Relaxed surfaces of WIr2O6 (Pna21)

Miller indices refer to the conventional cell with roughly a = 9.4 Å, b = 9.2 Å, c = 4.7 Å. A slab's termination, or an adsorbate's site, needn't be the most stable one. Unless it was free, the lattice is the bulk crystal's, which may come from another functional.

A (110) slab (16 Ir, 48 O and 8 W atoms), relaxed in r2SCAN:
72
Lattice="4.7006 0 0 0 13.0856 0 0 0 28.1701" pbc="T T F"
O 3.265 3.36 7.782
O 4.192 0.866 7.869
Ir 2.484 5.118 8.199
O 0.843 4.209 8.546
O 1.761 6.968 8.519
O 3.474 11.383 8.462
W 4.579 2.433 8.661
Ir 2.663 13.047 8.913
O 3.628 8.814 9.23
O 1.505 1.653 9.498
O 3.605 5.878 9.488
Ir 4.646 10.461 9.599
O 1.148 12.138 9.904
W 2.403 7.709 10.033
O 3.886 2.899 10.315
Ir 0.105 4.716 10.479
O 1.343 9.176 10.522
O 3.394 0.245 10.743
O 1.078 6.426 10.975
Ir 2.412 1.969 11.274
O 3.894 10.541 11.469
O 1.492 3.782 11.581
W 0.185 12.204 11.579
O 3.371 7.703 11.752
O 1.006 0.829 12.115
O 3.919 5.047 12.246
Ir 2.438 9.475 12.244
O 1.577 11.287 12.563
Ir 0.152 6.787 12.745
O 3.43 2.373 13.035
W 2.477 4.046 13.197
O 0.996 8.544 13.294
O 4.009 12.668 13.293
O 1.634 5.742 13.65
Ir 0.177 1.32 13.87
O 3.406 9.96 13.962
O 1.055 3.125 14.208
Ir 2.528 11.766 14.3
O 3.984 7.343 14.52
O 1.659 0.418 14.877
O 3.346 4.542 14.876
W 0.127 9.04 14.974
O 1.079 10.713 15.135
Ir 2.502 6.299 15.425
O 3.927 1.798 15.607
Ir 0.088 3.61 15.926
O 1.568 8.039 15.924
O 3.356 12.256 16.055
O 1.021 5.382 16.418
W 2.536 0.882 16.592
O 3.842 9.304 16.589
O 1.544 2.545 16.701
Ir 0.062 11.117 16.896
O 3.428 6.66 17.196
O 1.044 12.84 17.427
O 3.693 3.909 17.648
Ir 2.455 8.37 17.691
O 1.535 10.186 17.855
W 0.053 5.377 18.137
O 3.498 0.947 18.266
Ir 2.296 2.625 18.571
O 1.254 7.208 18.682
O 3.855 11.433 18.672
O 1.278 4.272 18.94
Ir 0.313 0.039 19.258
W 2.229 10.652 19.51
O 3.194 8.876 19.624
O 1.124 1.703 19.708
O 4.111 6.117 19.651
Ir 0.133 7.968 19.971
O 1.842 12.22 20.302
O 0.915 9.726 20.388

A (110) slab (24 Ir, 72 O and 12 W atoms), relaxed in r2SCAN with the first 48 atoms held:
108
Lattice="4.7006 0 0 0 13.0856 0 0 0 34.7107" pbc="T T F"
W 2.342 4.043 13.193
O 0.895 8.554 13.298
O 3.867 12.678 13.271
O 1.516 5.739 13.656
Ir 0.034 1.345 13.87
O 3.288 9.95 13.911
O 0.938 3.136 14.26
Ir 2.384 11.741 14.3
O 3.867 7.346 14.514
O 1.516 0.408 14.899
O 3.246 4.531 14.872
W 4.692 9.042 14.977
O 0.946 10.68 15.178
Ir 2.384 6.293 15.424
O 3.755 1.821 15.626
O 1.405 8.036 15.946
Ir 4.668 3.591 16.003
O 3.246 12.246 16.075
O 0.946 5.387 16.461
W 2.342 0.826 16.607
O 3.709 9.291 16.599
O 1.359 2.44 16.899
Ir 4.668 11.091 16.986
O 3.288 6.635 17.224
O 0.938 12.822 17.486
Ir 2.318 8.365 17.725
O 3.709 3.931 17.812
W 4.692 5.545 18.103
O 1.359 10.166 18.112
O 3.296 0.984 18.25
O 0.895 7.21 18.636
Ir 2.318 2.78 18.708
O 3.755 11.421 18.765
O 1.405 4.551 19.084
Ir 0.034 0.078 19.287
O 3.296 8.776 19.533
W 2.342 10.414 19.734
O 0.895 1.84 19.839
O 3.867 5.963 19.811
O 1.516 12.111 20.196
Ir 0.034 7.716 20.411
O 3.288 3.236 20.451
Ir 2.384 5.027 20.841
O 0.938 9.507 20.8
O 3.867 0.632 21.055
O 1.516 6.779 21.44
O 3.246 10.903 21.412
W 4.692 2.328 21.517
O 3.134 3.366 7.773
O 4.062 0.874 7.86
Ir 2.352 5.123 8.193
O 3.347 11.398 8.447
O 0.714 4.214 8.548
O 1.629 6.973 8.511
W 4.444 2.439 8.656
Ir 2.531 13.056 8.906
O 3.496 8.823 9.213
O 1.366 1.657 9.5
O 3.48 5.886 9.477
Ir 4.52 10.467 9.579
O 1.023 12.143 9.902
W 2.279 7.714 10.022
O 3.745 2.911 10.307
Ir 4.673 4.723 10.477
O 1.206 9.177 10.503
O 3.265 0.262 10.731
O 0.96 6.427 10.971
Ir 2.278 1.974 11.271
O 3.746 10.562 11.434
O 1.34 3.778 11.595
W 0.053 12.213 11.575
O 3.259 7.715 11.737
O 0.877 0.836 12.122
O 3.777 5.058 12.241
Ir 2.309 9.478 12.218
O 1.427 11.277 12.562
Ir 0.034 6.794 12.741
O 3.301 2.387 13.028
O 0.95 3.985 21.682
Ir 2.384 12.663 21.97
O 3.777 8.18 22.149
O 1.427 1.313 22.47
Ir 4.66 9.979 22.492
O 3.227 5.535 22.589
O 0.909 11.742 22.974
O 3.69 2.593 23.116
W 2.403 7.243 23.135
O 1.396 8.895 23.276
Ir 4.628 4.397 23.44
O 3.31 13.03 23.739
O 0.915 6.11 23.98
Ir 2.322 1.648 24.234
O 3.556 10.28 24.207
O 1.394 3.46 24.404
W 4.629 11.743 24.689
O 3.374 7.313 24.809
Ir 2.169 8.99 25.131
O 1.129 0.485 25.234
O 3.716 4.714 25.211
O 1.146 10.634 25.498
Ir 0.181 6.401 25.805
W 2.094 3.932 26.054
O 3.064 2.157 26.162
O 3.979 12.484 26.2
O 0.997 8.059 26.264
Ir 0.002 1.248 26.517
O 0.784 3.005 26.938
O 1.712 5.497 26.851
